Relaxed surfaces of SrGeSe2 (P21/c)

Miller indices refer to the conventional cell with roughly a = 6.1 Å, b = 12.1 Å, c = 6.0 Å, beta = 92.0°. A slab's termination, or an adsorbate's site, needn't be the most stable one. Unless it was free, the lattice is the bulk crystal's, which may come from another functional.

A (010) slab (4 Ge, 8 Se and 4 Sr atoms), relaxed in r2SCAN:
16
Lattice="6.0948 0 0 0.3664 6.1667 0 0 0 24.5888" pbc="T T F"
Se 5.747 1.607 7.647
Sr 6.272 4.684 7.759
Ge 3.244 1.602 7.901
Se 3.255 5.176 7.976
Se 3.045 2.106 10.411
Ge 3.342 4.658 10.5
Sr 6.065 1.592 10.727
Se 5.898 4.695 10.77
Se 0.563 1.472 13.818
Sr 0.396 4.575 13.862
Ge 3.119 1.509 14.089
Se 3.416 4.06 14.178
Se 3.206 0.991 16.613
Ge 3.217 4.564 16.688
Sr 0.189 1.483 16.83
Se 0.714 4.56 16.941
